Relaxed structures: amorphous Si95La5 oxynitride with 16% N

A learned potential made each cell by melting and quenching, and set its density. DFT then relaxed only the atoms.

A cell of the glass (La2N8O43Si26), relaxed in r2SCAN:
79
Lattice="10.3706 0 0 0 10.3706 0 0 0 10.3706" pbc="T T T"
La 4.808 8.478 0.237
O 0.928 4.198 0.26
O 7.635 4.545 0.436
O 3.258 4.626 0.835
Si 4.629 3.827 0.958
Si 4.464 0.893 1.099
O 6.085 0.291 1.224
Si 2.567 6.044 1.158
O 4.484 2.397 1.704
N 3.545 10.067 1.799
Si 0.817 4.262 1.884
O 5.531 4.837 1.873
O 3.802 6.868 1.908
Si 8.149 4.669 1.989
N 9.596 3.762 2.067
O 7.995 9.053 2.238
N 1.35 5.873 2.329
O 8.269 6.257 2.307
Si 7.237 0.123 2.425
O 8.361 1.293 2.426
O 6.056 7.521 2.545
Si 5.113 6.21 2.635
O 1.688 3.282 2.867
Si 7.646 7.619 2.95
O 1.572 8.43 2.863
Si 2.399 9.84 3.028
O 1.375 0.737 3.155
Si 8.883 2.659 3.172
O 7.551 3.679 3.21
Si 1.335 7.028 3.672
O 6.463 0.157 3.831
Si 1.289 2.138 3.95
O 5.018 5.854 4.158
O 10.04 2.34 4.292
O 10.324 6.917 4.488
O 7.878 7.592 4.524
O 2.894 9.71 4.57
O 2.504 6.838 4.832
O 2.316 2.265 5.244
O 4.659 3.537 5.255
Si 6.345 0.632 5.374
Si 5.264 5.011 5.506
Si 9.215 7.58 5.53
O 7.254 1.969 5.632
N 4.699 0.872 5.722
O 6.829 4.984 5.848
Si 3.824 2.343 5.936
Si 3.632 9.926 5.961
Si 3.303 7.042 6.237
N 9.586 9.062 6.152
O 4.171 8.431 6.319
O 6.932 9.898 6.392
O 4.31 5.811 6.551
N 8.888 6.53 6.932
Si 7.897 5.096 7.097
Si 8.437 9.782 7.082
O 2.759 0.119 7.222
Si 7.762 2.24 7.179
N 8.677 3.618 7.442
O 2.299 7.104 7.513
O 8.719 0.969 7.646
O 3.829 2.651 7.57
O 6.385 2.064 8.101
O 6.838 5.309 8.334
Si 9.12 7.5 8.378
O 8.197 8.854 8.438
Si 4.924 2.286 8.748
Si 2.695 0.359 8.843
Si 1.826 7.747 8.903
O 0.258 7.905 8.87
O 1.425 1.236 9.22
La 10.191 2.806 9.298
O 2.634 9.128 9.309
O 8.646 6.589 9.647
N 4.206 0.928 9.655
O 5.115 3.496 9.826
Si 7.238 5.8 9.804
O 2.406 6.865 10.152
O 6.037 6.725 10.317

A cell of the glass (LaN9O44Si28), relaxed in r2SCAN:
82
Lattice="10.4721 0 0 0 10.4721 0 0 0 10.4721" pbc="T T T"
O 3.189 8.922 0.03
Si 3.72 1.62 0.189
Si 1.889 7.956 0.153
O 2.322 2.399 0.474
Si 1.4 3.735 0.451
O 0.559 8.84 0.576
O 5.85 9.033 0.589
Si 9.474 9.363 0.574
O 8.496 8.193 1.121
Si 4.322 9.354 1.095
O 2.342 6.883 1.308
O 9.04 0.241 1.393
N 4.06 0.506 1.471
Si 5.82 3.006 1.537
O 6.268 4.542 1.591
Si 6.982 8.463 1.64
O 1.074 4.122 2.022
O 6.493 7.046 2.112
N 6.545 1.652 2.446
O 4.12 8.484 2.446
O 4.441 2.884 2.451
Si 7.929 0.533 2.626
Si 5.956 5.691 2.718
Si 3.247 7.133 2.659
Si 4.785 1.316 2.806
O 7.099 9.586 2.805
O 4.338 5.94 2.983
Si 0.605 3.825 3.576
O 9.539 4.369 3.839
O 2.14 7.515 3.772
O 0.719 2.208 3.855
O 6.924 5.319 3.948
N 8.833 0.856 4.002
O 4.17 0.95 4.221
O 0.92 9.963 4.304
Si 10.458 0.852 4.436
O 1.594 4.604 4.667
Si 8.323 5.046 4.757
Si 1.827 8.676 4.872
O 8.878 6.564 5.221
O 3.277 9.223 5.354
Si 4.062 0.154 5.641
La 7.648 1.589 5.95
N 7.87 4.028 6.015
O 10.267 1.062 6.101
N 1.028 7.809 6.114
N 5.612 0.157 6.229
Si 1.481 4.665 6.307
Si 10.038 6.868 6.308
O 3.021 0.891 6.692
O 1.241 3.145 6.737
O 0.102 5.388 6.714
Si 0.288 2.023 7.315
O 2.655 5.271 7.293
O 6.247 5.794 7.443
O 7.633 9.365 7.355
Si 7.21 4.474 7.486
Si 6.082 9.857 7.61
N 9.739 7.717 7.786
Si 0.994 8.12 7.833
O 6.393 3.066 7.944
O 5.223 8.485 7.936
O 9.352 2.43 8.001
Si 2.427 0.495 8.142
O 1.742 9.515 8.091
Si 5.736 6.999 8.435
O 1.129 1.378 8.507
Si 8.388 8.441 8.481
O 8.307 4.658 8.727
O 6.324 0.566 8.779
Si 2.798 5.827 8.851
O 4.378 6.305 9.103
N 1.726 7.16 9.09
O 7.201 7.457 9.099
O 3.535 0.791 9.267
Si 6.396 2.108 9.293
Si 9.027 3.337 9.348
O 9.014 9.539 9.508
O 2.295 4.725 9.964
O 7.827 2.472 10.065
O 10.376 3.558 10.213
N 5.215 2.515 10.449

A cell of the glass (La2N8O43Si26), relaxed in r2SCAN:
79
Lattice="10.3706 0 0 0 10.3706 0 0 0 10.3706" pbc="T T T"
O 2.74 2.812 0.019
O 3.02 0.107 0.108
Si 2.519 4.365 0.422
O 5.27 6.395 0.392
O 2.242 7.838 0.376
Si 9.773 0.547 0.582
O 5.035 1.615 0.715
Si 9.974 4.851 0.661
O 0.624 9.858 0.831
Si 2.155 9.35 0.956
O 1.067 4.395 1.15
O 8.443 10.226 1.222
O 10 1.871 1.42
N 7.83 7.519 1.438
O 3.664 4.762 1.527
Si 4.914 5.773 1.837
O 8.935 5.029 1.904
O 6.062 9.904 2.039
Si 5.487 1.06 2.144
Si 7.562 9.165 2.07
Si 7.799 6.058 2.525
O 2.639 9.064 2.492
N 6.316 5.047 2.602
O 6.599 2.156 2.678
O 4.493 7.09 2.691
O 4.172 1.209 3.095
La 9.007 1.576 3.432
Si 3.361 7.949 3.458
Si 6.419 3.589 3.626
O 8.083 9.468 3.582
O 8.176 6.567 3.987
O 2.422 6.79 4.12
O 4.999 3.316 4.381
Si 3.965 2.067 4.465
O 4.051 8.822 4.638
O 2.557 2.799 4.746
N 7.712 3.393 4.677
O 0.193 0.598 4.791
La 8.84 8.197 5.302
O 4.12 0.955 5.632
O 1.225 4.85 5.611
Si 1.774 6.405 5.572
N 0.662 7.618 5.901
Si 3.977 9.75 5.951
Si 1.96 3.469 6.105
Si 0.02 1.077 6.307
Si 7.779 2.957 6.291
O 8.874 1.711 6.391
O 1.005 2.314 6.749
O 2.919 6.446 6.779
O 5.289 9.397 6.83
O 2.629 9.458 6.79
O 6.409 2.277 6.93
Si 1.211 8.701 7.065
O 3.076 3.928 7.218
N 0.023 9.961 7.257
O 8.225 4.111 7.383
O 7.833 9.416 7.412
Si 3.337 5.38 7.941
Si 6.305 9.433 8.057
O 4.926 5.682 8.279
Si 9.146 9.763 8.411
Si 5.99 1.988 8.472
O 1.217 7.904 8.478
O 4.374 1.852 8.683
O 6.413 0.444 8.893
O 6.001 8.119 8.946
Si 7.936 4.29 8.982
O 6.734 3.193 9.317
Si 5.898 6.52 9.304
O 9.35 0.681 9.374
N 2.386 5.484 9.419
N 7.543 5.965 9.372
O 8.942 8.494 9.397
Si 1.376 6.907 9.729
O 9.249 3.942 9.88
Si 3.721 1.554 10.153
Si 8.615 7.141 10.229
N 10.187 6.42 10.343

A cell of the glass (LaN9O44Si28), relaxed in r2SCAN:
82
Lattice="10.4721 0 0 0 10.4721 0 0 0 10.4721" pbc="T T T"
Si 0.024 6.701 0.403
O 2.556 4.088 0.459
O 0.505 2.233 0.661
Si 1.575 1.106 1.13
O 4.845 3.235 1.16
O 0.629 7.98 1.185
Si 8.831 4.587 1.447
O 5.931 10.375 1.369
O 10.103 5.598 1.551
Si 3.327 3.421 1.733
O 7.455 5.41 1.771
O 0.723 10.457 1.943
N 2.679 1.868 2.226
Si 0.244 8.98 2.377
O 9.03 3.494 2.668
O 9.131 8.949 2.723
Si 6.213 0.463 2.857
O 7.236 1.708 2.871
O 3.328 4.414 3.015
O 3.164 9.68 3.114
Si 6.913 5.694 3.272
O 5.36 6.046 3.34
Si 3.316 0.82 3.451
O 4.904 1.058 3.592
O 6.701 9.582 3.61
Si 7.904 2.926 3.72
O 3.08 6.949 3.816
O 0.983 8.474 3.768
Si 7.973 8.626 3.804
O 7.698 7.017 3.852
Si 3.951 5.578 3.954
O 7.089 4.301 4.097
Si 2.622 8.475 4.082
O 2.626 1.067 4.92
O 8.194 2.246 5.155
O 8.511 9.012 5.285
O 4.1 4.993 5.497
N 2.91 8.946 5.693
Si 2.297 0.053 6.132
La 10.363 7.294 6.27
O 1.944 3.785 6.379
O 2.359 6.46 6.429
O 0.692 10.246 6.462
Si 8.594 2.109 6.727
O 10.18 2.444 6.714
Si 2.974 4.976 6.702
O 10.219 5.137 6.739
Si 7.895 9.366 6.782
O 6.278 9.169 6.952
Si 0.489 3.78 7.149
Si 2.81 7.901 7.105
N 8.33 0.482 7.289
O 7.853 3.238 7.668
N 8.71 8.235 7.712
N 2.603 0.299 7.829
O 4.231 7.829 7.869
N 1.441 8.197 7.999
Si 1.092 9.812 8.055
Si 5.504 8.71 8.333
O 3.123 4.945 8.357
O 7.84 5.73 8.425
Si 8.936 0.264 8.895
N 0.798 3.634 8.86
Si 8.053 7.264 8.91
Si 7.663 4.227 8.966
O 10.413 10.104 9.133
Si 3.59 0.632 9.18
O 6.525 7.81 9.239
O 9.25 1.774 9.267
O 4.136 2.185 9.278
N 5.041 10.096 9.282
O 6.097 4.134 9.444
Si 1.972 4.696 9.535
Si 10.132 2.911 9.924
O 7.823 10.097 9.907
O 1.195 6.068 9.95
Si 5.351 2.883 10.126
O 6.512 1.773 10.203
O 9.118 7.161 10.151
Si 6.338 0.175 10.305
N 8.802 3.972 10.321
O 2.499 0.452 10.417

A cell of the glass (La2N8O45Si27), relaxed in r2SCAN:
82
Lattice="10.4979 0 0 0 10.4979 0 0 0 10.4979" pbc="T T T"
Si 5.78 6.977 0.011
O 9.378 2.742 0.1
Si 2.677 9.793 0.328
N 7.474 7.024 0.364
O 2.454 8.16 0.5
O 1.125 10.333 0.461
O 2.65 5.637 0.874
Si 2.599 4.033 1.007
O 9.556 8.705 1.046
O 9.328 5.069 1.198
O 6.912 9.488 1.17
O 4.774 7.192 1.304
O 1.088 3.583 1.368
Si 9.957 3.56 1.398
Si 7.995 8.363 1.369
Si 3.112 7.058 1.451
O 3.598 10.397 1.459
Si 0.057 9.874 1.598
O 9.628 0.595 2.053
O 3.674 3.605 2.153
O 9.427 2.971 2.807
La 5.338 9.917 2.776
O 7.937 7.808 2.925
O 0.865 9.302 2.914
N 2.625 7.267 3.108
Si 9.139 1.447 3.374
Si 4.408 3.961 3.567
O 4.63 5.576 3.692
N 7.488 1.064 3.831
O 5.889 3.354 3.756
O 10.345 7.058 3.839
Si 1.19 7.983 3.773
O 4.813 1.063 4.21
Si 8.824 7.515 4.244
Si 3.752 6.77 4.307
Si 6.134 1.904 4.496
O 4.632 8.114 4.657
N 9.737 0.773 4.792
O 3.445 3.534 4.789
O 8.081 6.354 5.128
O 8.92 8.886 5.111
Si 8.176 10.429 5.127
O 6.573 9.665 5.166
O 1.525 8.301 5.411
O 0.939 3.911 5.647
O 2.974 6.247 5.625
Si 2.304 3.029 5.769
O 2.089 1.494 5.944
Si 5.5 8.768 5.926
O 6.388 2.147 6.121
La 0.451 0.037 6.537
Si 7.449 6.517 6.612
Si 1.952 7.119 6.56
O 6.165 7.478 6.62
O 8.122 0.32 6.8
N 4.514 9.485 7.103
Si 0.751 4.457 7.179
N 0.686 6.155 7.182
O 6.824 5.159 7.268
Si 7.065 1.405 7.396
O 2.563 3.854 7.39
O 8.57 7.088 7.591
O 2.876 7.478 7.852
O 0.235 8.61 7.949
O 3.543 1.678 8.11
Si 10.106 7.166 8.128
Si 4.403 0.328 8.206
N 10.314 3.633 8.195
O 5.951 0.78 8.399
O 7.85 2.428 8.38
O 5.167 3.594 8.412
Si 3.967 8.497 8.433
Si 3.591 3.203 8.564
Si 6.336 4.668 8.716
Si 9.039 3.252 9.095
O 5.188 7.853 9.284
N 3.436 9.881 9.283
O 7.929 4.614 9.501
O 9.908 6.494 9.616
O 5.601 5.482 9.889
O 3.026 3.446 10.043
Si 8.679 5.883 10.461

A cell of the glass (LaN9O44Si28), relaxed in r2SCAN:
82
Lattice="10.4721 0 0 0 10.4721 0 0 0 10.4721" pbc="T T T"
Si 9.699 2.951 0.074
O 8.746 1.646 0.156
Si 3.684 7.901 0.203
O 4.75 4.406 0.446
O 6.472 0.457 0.475
O 2.727 1.117 0.476
O 8.907 4.283 0.702
Si 7.764 5.433 0.775
O 0.525 2.564 0.942
O 8.213 6.979 0.866
O 2.656 7.036 1.032
Si 7.925 0.603 1.132
Si 1.206 6.33 1.069
O 4.362 8.953 1.247
O 8.699 9.604 1.221
Si 1.75 1.707 1.591
Si 9.024 8.094 1.738
O 6.618 5.287 1.919
N 0.154 7.397 1.876
O 1.448 5.045 2.018
Si 5.23 4.4 2.062
O 2.597 2.743 2.515
O 5.766 2.936 2.477
O 1.205 0.565 2.639
O 7.791 1.306 2.607
Si 4.522 8.905 2.898
Si 2.397 4.228 3.07
N 3.998 4.918 3.182
O 6.052 9.355 3.199
O 8.894 8.038 3.39
Si 6.751 2.17 3.54
O 4.388 7.454 3.548
Si 0.002 7.615 3.627
O 3.373 9.845 3.552
Si 1.81 10.186 3.883
O 0.961 8.826 4.099
Si 4.127 6.135 4.44
N 5.82 1.124 4.546
O 7.589 3.216 4.51
O 1.598 4.202 4.506
Si 6.475 10.008 4.633
O 0.179 6.423 4.722
O 8.046 10.175 5.035
O 1.731 0.498 5.305
O 2.718 6.33 5.255
Si 1.335 5.503 5.465
O 5.218 5.91 5.603
N 5.849 9.129 5.966
Si 5.533 1.81 6.119
N 4.925 3.301 6.136
Si 7.872 3.265 6.156
O 9.476 3.374 6.391
Si 8.292 0.382 6.518
O 9.864 0.672 6.569
Si 0.978 0.814 6.702
Si 5.478 4.712 6.712
N 7.254 1.751 6.759
O 3.208 8.787 6.925
Si 4.575 9.643 6.922
O 4.451 0.795 6.953
N 7.219 4.617 7.001
N 0.932 5.074 7.148
O 1.29 2.327 7.182
Si 0.208 3.499 7.461
Si 6.71 8.708 7.492
O 7.97 9.72 7.64
N 6.884 7.181 7.884
O 1.433 10.294 7.925
Si 7.741 5.858 8.035
O 1.013 7.647 8.011
Si 2.092 8.838 8.107
O 4.809 5.023 8.233
O 9.294 6.014 8.447
Si 0.438 6.173 8.413
O 5.377 9.362 8.365
O 10.122 3.334 9.004
O 2.918 8.797 9.533
Si 5.248 5.421 9.709
O 6.96 5.302 9.752
La 4.619 0.715 9.908
O 0.867 5.933 9.981
O 4.809 6.925 10.077
